Relaxed crystal structures

Sc3Al (P4/mmm), relaxed in r2SCAN:
{"group": "P4/mmm", "cell": {"a": 3.357, "c": 7.946}, "sites": [["Al", "1a", 0, 0, 0], ["Sc", "2h", 0.5, 0.5, 0.2199], ["Sc", "1b", 0, 0, 0.5]]}

Sc9Al (P-6m2), relaxed in r2SCAN:
{"group": "P-6m2", "cell": {"a": 3.272, "c": 26.088}, "sites": [["Al", "1a", 0, 0, 0], ["Sc", "2h", "1/3", "2/3", 0.0901], ["Sc", "2g", 0, 0, 0.1926], ["Sc", "2h", "1/3", "2/3", 0.2957], ["Sc", "2g", 0, 0, 0.3978], ["Sc", "1d", "1/3", "2/3", 0.5]]}

Sc5Al (P-6m2), relaxed in r2SCAN:
{"group": "P-6m2", "cell": {"a": 4.994, "c": 6.399}, "sites": [["Al", "1c", "1/3", "2/3", 0], ["Sc", "1e", "2/3", "1/3", 0], ["Sc", "1d", "1/3", "2/3", 0.5], ["Sc", "1f", "2/3", "1/3", 0.5], ["Sc", "2g", 0, 0, 0.2538]]}

Sc3Al (Pm-3m), relaxed in r2SCAN:
{"group": "Pm-3m", "cell": {"a": 4.441}, "sites": [["Al", "1a", 0, 0, 0], ["Sc", "3c", 0, 0.5, 0.5]]}

Sc8Al (Cmcm), relaxed in r2SCAN:
{"group": "Cmcm", "cell": {"a": 9.718, "b": 5.604, "c": 15.562}, "sites": [["Al", "4c", 0, 0.3306, 0.25], ["Sc", "8g", 0.3323, 0.3326, 0.25], ["Sc", "8f", 0, 0.6535, 0.0876], ["Sc", "16h", 0.3393, 0.6732, 0.0853]]}

Sc7Al (P-3m1), relaxed in r2SCAN:
{"group": "P-3m1", "cell": {"a": 6.432, "c": 10.421}, "sites": [["Al", "2d", "1/3", "2/3", 0.1196], ["Sc", "6i", 0.8288, 0.1712, 0.1193], ["Sc", "2d", "2/3", "1/3", 0.3855], ["Sc", "6i", 0.1673, 0.8327, 0.367]]}
